Relaxed point defects in BeSiCsRbTe4 (C2)

Each is one defect in a periodic cell, named by the atoms that it adds and removes. Nearby atoms may have rearranged, and its site needn't be the most stable one. Unless it was free, the lattice is the bulk crystal's, which may come from another functional.

Al in place of one Si atom (AlBe6Cs6Rb6Si5Te24, charge -1), relaxed in r2SCAN+rVV10:
48
Lattice="0 12.87 0 1.2218 6.435 -11.6287 -11.718 6.435 0.2054" pbc="T T T"
Be 1.201 6.453 -11.577
Be -2.696 12.855 -11.552
Cs -6.648 11.161 -11.469
Cs -2.639 17.635 -11.507
Te -0.635 7.935 -10.827
Te -4.524 14.292 -10.63
Te -8.441 20.689 -10.626
Te -2.133 11.462 -9.56
Te -9.89 11.461 -9.463
Te -6.083 17.854 -9.508
Al -0.057 6.538 -8.709
Rb -3.865 8.118 -8.66
Rb -0.059 14.67 -8.708
Si -3.959 12.898 -8.619
Si -7.884 19.338 -8.591
Rb -7.961 14.547 -8.549
Te -5.74 11.392 -7.69
Te -1.928 17.885 -7.744
Te -9.686 17.875 -7.643
Te 0.491 7.958 -6.597
Te -3.421 14.266 -6.591
Te -7.337 20.742 -6.581
Be -1.327 6.454 -5.835
Cs -1.348 11.167 -5.762
Cs -9.215 11.198 -5.699
Be -5.226 12.808 -5.698
Cs -5.211 17.599 -5.74
Be -9.151 19.29 -5.656
Te -3.2 7.882 -4.868
Te -7.049 14.28 -4.818
Te -10.974 20.737 -4.744
Te -0.833 5.029 -3.787
Te -4.702 11.436 -3.675
Te -8.598 17.91 -3.653
Si -2.64 6.49 -2.867
Rb -6.523 8.142 -2.786
Si -6.534 12.9 -2.791
Rb -10.445 14.59 -2.77
Rb -2.614 14.583 -2.819
Si -10.422 19.36 -2.714
Te -0.495 11.444 -1.991
Te -4.446 5.02 -1.923
Te -8.35 11.42 -1.895
Te -2.108 7.88 -0.841
Te -6.026 14.289 -0.768
Te -9.871 7.888 -0.715
Cs -0.016 4.735 -0.025
Be -7.839 12.811 0.12

Al in place of one Si atom (AlBe6Cs6Rb6Si5Te24, charge +1), relaxed in r2SCAN+rVV10:
48
Lattice="0 12.87 0 1.2218 6.435 -11.6287 -11.718 6.435 0.2054" pbc="T T T"
Be 0.747 19.321 -11.594
Be -6.57 19.288 -11.457
Cs -10.44 17.616 -11.414
Te -0.931 8.122 -10.916
Te -4.504 14.322 -10.783
Te -8.362 20.785 -10.476
Te -2.236 11.463 -9.652
Te -5.98 17.954 -9.424
Te -10.582 24.278 -9.28
Al -0.072 7.243 -8.706
Rb -4.215 8.295 -8.745
Si -4.017 12.963 -8.734
Rb -0.068 14.341 -8.678
Rb -7.64 14.722 -8.468
Si -7.815 19.39 -8.463
Te -1.333 17.87 -7.926
Te -5.851 11.521 -7.783
Te -9.585 17.878 -7.542
Te -3.482 14.36 -6.716
Te -7.335 20.76 -6.417
Te -10.917 14.549 -6.302
Be -0.868 6.442 -5.811
Cs -1.409 11.155 -5.782
Be -5.273 12.858 -5.754
Cs -5.444 17.513 -5.707
Cs -9.092 11.146 -5.616
Be -9.146 19.281 -5.494
Te -3.004 7.571 -5.269
Te -7.072 14.263 -4.757
Te -10.916 20.741 -4.538
Te -0.607 5.016 -3.797
Te -4.757 11.365 -3.822
Te -8.67 17.862 -3.49
Si -2.554 6.405 -3.054
Rb -2.682 14.591 -3.032
Rb -6.494 8.11 -2.784
Si -6.53 12.816 -2.792
Rb -10.38 14.601 -2.537
Si -10.496 19.288 -2.529
Te -4.362 4.964 -2.076
Te -0.714 11.453 -1.98
Te -8.289 11.349 -1.761
Te -2.162 7.891 -1.058
Te -6.004 14.27 -0.83
Te -10.067 7.598 -0.326
Be -3.911 6.413 -0.079
Cs -3.998 11.163 0.031
Cs -7.624 4.666 0.113

Al in place of one Si atom (AlBe6Cs6Rb6Si5Te24, atomic moments summing to 0.6 μB), relaxed in r2SCAN+rVV10:
48
Lattice="0 12.87 0 1.2218 6.435 -11.6287 -11.718 6.435 0.2054" pbc="T T T"
Be 1.119 19.331 -11.587
Cs -2.641 17.636 -11.533
Te -0.681 7.999 -10.853
Te -4.534 14.313 -10.667
Te -8.409 20.698 -10.598
Te -2.161 11.472 -9.569
Te -6.039 17.878 -9.477
Te -10.015 11.485 -9.427
Al -0.073 6.728 -8.693
Rb -3.966 8.189 -8.706
Si -3.984 12.924 -8.656
Rb -0.057 14.59 -8.717
Si -7.856 19.356 -8.558
Rb -7.923 14.591 -8.518
Te -1.897 17.966 -7.761
Te -5.79 11.431 -7.733
Te -9.67 17.899 -7.629
Te -3.43 14.273 -6.616
Te 0.576 7.995 -6.542
Te -7.319 20.751 -6.544
Be -1.232 6.47 -5.813
Cs -1.351 11.178 -5.763
Cs -9.183 11.191 -5.672
Be -5.231 12.794 -5.721
Cs -5.253 17.589 -5.702
Be -9.134 19.293 -5.625
Te -3.177 7.838 -4.918
Te -7.031 14.264 -4.8
Te -10.962 20.736 -4.715
Te -0.804 5.017 -3.799
Te -4.71 11.395 -3.723
Te -8.613 17.89 -3.628
Si -2.627 6.463 -2.887
Rb -2.628 14.579 -2.864
Rb -6.527 8.12 -2.779
Si -6.524 12.861 -2.787
Rb -10.427 14.593 -2.702
Si -10.433 19.339 -2.689
Te -0.529 11.446 -1.984
Te -4.434 5.002 -1.939
Te -8.339 11.395 -1.86
Te -2.12 7.88 -0.872
Te -6.006 14.273 -0.787
Te -9.891 7.846 -0.663
Cs -7.847 4.711 0.132
Be -3.933 6.426 0.052
Be -7.811 12.81 0.131
Cs -11.709 11.188 0.18
